Relaxed structures: Fm-3m RaF2(111) on F-43m GaAs(111)B

3 cells of RaF2(111) on 4 of GaAs(111)B, with [11-2] along [10-1]; the film is strained by +2.6% and +2.6% in the plane and −2.1% along its normal. The learned potential PET-MAD placed the film on the substrate, for up to three pairs of terminations. DFT then relaxed up to 6 Å on each side of the interface, with the rest of the substrate held and the rest of the film rigid, and the same atoms of each slab alone.

The interface (28 As, 30 F, 28 Ga and 15 Ra atoms), relaxed in r2SCAN+rVV10:
101
Lattice="7.9899 0 0 -3.9949 6.9194 0 0 0 51.84" pbc="T T F"
Ga 3.992 2.481 6.709
Ga -2.154 5.673 6.709
Ga 2.153 5.671 6.705
As -0.003 0.291 6.793
As -1.746 3.308 6.791
As 1.741 3.31 6.79
As 0 6.915 6.853
Ga 0.002 0.004 9.274
Ga -1.991 3.454 9.274
Ga 1.993 3.455 9.271
Ga 0.003 6.918 9.349
As 1.993 1.155 10.138
As 6.001 1.155 10.139
As 0.002 4.604 10.138
As 3.996 4.611 10.128
Ga 1.998 1.153 12.575
Ga 5.992 1.153 12.575
Ga 0 4.613 12.575
Ga 3.995 4.613 12.575
As 0 2.307 13.391
As 3.995 2.307 13.391
As -1.998 5.766 13.391
As 1.998 5.766 13.391
Ga 0 2.307 15.837
Ga 3.995 2.307 15.837
Ga -1.998 5.766 15.837
Ga 1.998 5.766 15.837
As 0 0 16.653
As 3.995 0 16.653
As -1.997 3.46 16.653
As 1.997 3.46 16.653
Ga 0 0 19.099
Ga 3.995 0 19.099
Ga -1.997 3.46 19.099
Ga 1.997 3.46 19.099
As 1.998 1.153 19.915
As 5.992 1.153 19.915
As 0 4.613 19.915
As 3.995 4.613 19.915
Ga 1.998 1.153 22.361
Ga 5.992 1.153 22.361
Ga 0 4.613 22.361
Ga 3.995 4.613 22.361
As -0.006 2.305 22.909
As 2.007 5.776 23.239
As 3.995 2.311 23.27
As -2.003 5.768 23.261
Ga -0.054 2.336 25.216
Ga 1.863 5.903 25.729
Ga 3.979 2.197 25.797
Ga -1.888 5.835 25.77
As 1.877 3.473 26.362
As 0.007 0.158 26.52
As -1.907 3.417 26.528
As 3.992 0.008 26.846
Ga 0.141 2.389 27.772
F 2.728 2.048 28.962
F -0.068 2.481 29.646
Ra 5.144 1.748 30.097
Ra 2.002 4.347 30.238
Ra -2.386 6.827 30.164
F 3.001 6.797 30.595
F 4.645 4.301 30.747
F 0.12 6.244 30.834
F 2.593 2.014 31.617
F 5.727 2 32.68
F 1.613 4.386 32.833
F -2.4 6.523 32.813
Ra 0.405 1.978 33.61
Ra 4.322 4.256 33.604
Ra 0.299 6.642 33.61
F 3.004 1.997 34.472
F -0.991 4.304 34.472
F 3.004 6.61 34.472
F 0.343 2 36.349
F 4.338 4.307 36.349
F 0.343 6.613 36.349
Ra 3.006 2 37.208
Ra -0.988 4.306 37.208
Ra 3.006 6.613 37.208
F 5.667 1.997 38.064
F 1.672 4.304 38.064
F -2.323 6.61 38.064
F 3.006 2 39.941
F -0.989 4.307 39.941
F 3.006 6.613 39.941
Ra 5.67 2 40.8
Ra 1.675 4.306 40.8
Ra -2.32 6.613 40.8
F 0.343 1.998 41.739
F 4.338 4.304 41.739
F 0.343 6.611 41.739
F 5.659 1.989 43.514
F 1.664 4.295 43.514
F -2.331 6.602 43.514
Ra 0.328 1.987 44.487
Ra 4.323 4.293 44.487
Ra 0.328 6.6 44.487
F 2.995 1.982 45.074
F -1 4.289 45.074
F 2.995 6.595 45.074

The strained slab of Fm-3m RaF2(111) alone (30 F and 15 Ra atoms), relaxed in r2SCAN+rVV10:
45
Lattice="7.9899 0 0 -3.9949 6.9194 0 0 0 28.8" pbc="T T F"
F 7.002 0.025 6.545
F 3.007 2.332 6.545
F -0.988 4.638 6.545
Ra 1.675 0.027 7.259
Ra 5.67 2.334 7.259
Ra 1.675 4.64 7.259
F 4.339 0.025 8.13
F 0.345 2.332 8.13
F 4.339 4.638 8.13
F 1.677 0.026 9.951
F 5.672 2.333 9.951
F 1.677 4.639 9.951
Ra 4.34 0.027 10.835
Ra 0.345 2.333 10.835
Ra 4.34 4.64 10.835
F 7.004 0.026 11.693
F 3.009 2.333 11.693
F -0.986 4.639 11.693
F 4.343 0.029 13.57
F 0.348 2.336 13.57
F 4.343 4.642 13.57
Ra 7.006 0.029 14.428
Ra 3.011 2.335 14.428
Ra -0.983 4.642 14.428
F 1.677 0.026 15.285
F 5.672 2.333 15.285
F 1.677 4.639 15.285
F 7.006 0.029 17.161
F 3.011 2.336 17.161
F -0.984 4.642 17.161
Ra 1.68 0.029 18.02
Ra 5.675 2.335 18.02
Ra 1.68 4.642 18.02
F 4.343 0.027 18.959
F 0.347 2.333 18.959
F 4.343 4.64 18.959
F 1.669 0.018 20.735
F 5.663 2.325 20.735
F 1.669 4.631 20.735
Ra 4.328 0.016 21.708
Ra 0.333 2.323 21.708
Ra 4.328 4.629 21.708
F 6.995 0.012 22.295
F 3 2.318 22.295
F -0.995 4.625 22.295

The interface (28 As, 30 F, 28 Ga and 15 Ra atoms), relaxed in r2SCAN+rVV10:
101
Lattice="7.9899 0 0 -3.9949 6.9194 0 0 0 53.76" pbc="T T F"
As -2.003 5.761 6.67
Ga -2.003 3.704 8.229
Ga -3.782 6.794 8.237
Ga -0.223 6.79 8.239
As 5.984 1.148 8.758
Ga 1.994 3.463 9.112
As 1.994 1.129 9.377
As -0.03 4.619 9.377
As 4.017 4.624 9.38
Ga 5.992 1.155 11.475
Ga 1.997 1.166 11.798
Ga 0.011 4.606 11.798
Ga 3.985 4.607 11.802
As 0 2.307 12.533
As 3.995 2.307 12.533
As -1.998 5.766 12.533
As 1.998 5.766 12.533
Ga 0 2.307 14.979
Ga 3.995 2.307 14.979
Ga -1.998 5.766 14.979
Ga 1.998 5.766 14.979
As 0 0 15.795
As 3.995 0 15.795
As -1.997 3.46 15.795
As 1.997 3.46 15.795
Ga 0 0 18.241
Ga 3.995 0 18.241
Ga -1.997 3.46 18.241
Ga 1.997 3.46 18.241
As 1.998 1.153 19.056
As 5.992 1.153 19.056
As 0 4.613 19.056
As 3.995 4.613 19.056
Ga 1.998 1.153 21.503
Ga 5.992 1.153 21.503
Ga 0 4.613 21.503
Ga 3.995 4.613 21.503
As 0 2.307 22.318
As 3.995 2.307 22.318
As -1.998 5.766 22.318
As 1.998 5.766 22.318
Ga -0.003 2.318 24.762
Ga 3.991 2.329 24.791
Ga -2.011 5.801 24.77
Ga 2.023 5.809 24.764
As 0.007 0.038 25.556
As -1.969 3.502 25.603
As 1.962 3.513 25.59
As 0.009 6.906 25.604
Ga 0.005 0.057 27.984
Ga 4.011 0.584 27.986
Ga 2.468 3.245 27.971
Ga 5.569 3.242 28.003
As 4.005 4.748 29.038
As 1.941 1.18 29.063
As 6.078 1.158 29.1
F 0.588 5.565 31.844
F 0.572 0.965 31.885
F 4.603 3.272 32.045
Ra 3.277 0.976 32.654
Ra -0.735 3.283 32.666
Ra 3.255 5.589 32.658
F 1.916 3.277 33.543
F -2.052 5.612 33.541
F 5.935 0.959 33.552
F 3.274 0.989 35.355
F -0.722 3.294 35.352
F 3.275 5.597 35.357
Ra 5.936 0.987 36.246
Ra 1.946 3.292 36.242
Ra -2.054 5.602 36.242
F 0.611 0.986 37.101
F 4.606 3.292 37.101
F 0.611 5.599 37.101
F 5.94 0.989 38.978
F 1.945 3.295 38.978
F -2.05 5.602 38.978
Ra 0.613 0.988 39.836
Ra 4.608 3.295 39.836
Ra 0.613 5.601 39.836
F 3.274 0.986 40.693
F -0.721 3.292 40.693
F 3.274 5.599 40.693
F 0.613 0.989 42.569
F 4.608 3.295 42.569
F 0.613 5.602 42.569
Ra 3.277 0.988 43.428
Ra -0.718 3.295 43.428
Ra 3.277 5.601 43.428
F 5.939 0.986 44.367
F 1.944 3.293 44.367
F -2.051 5.599 44.367
F 3.265 0.977 46.143
F -0.73 3.284 46.143
F 3.265 5.59 46.143
Ra 5.924 0.975 47.116
Ra 1.929 3.282 47.116
Ra -2.066 5.588 47.116
F 0.602 0.971 47.703
F 4.597 3.278 47.703
F 0.602 5.584 47.703
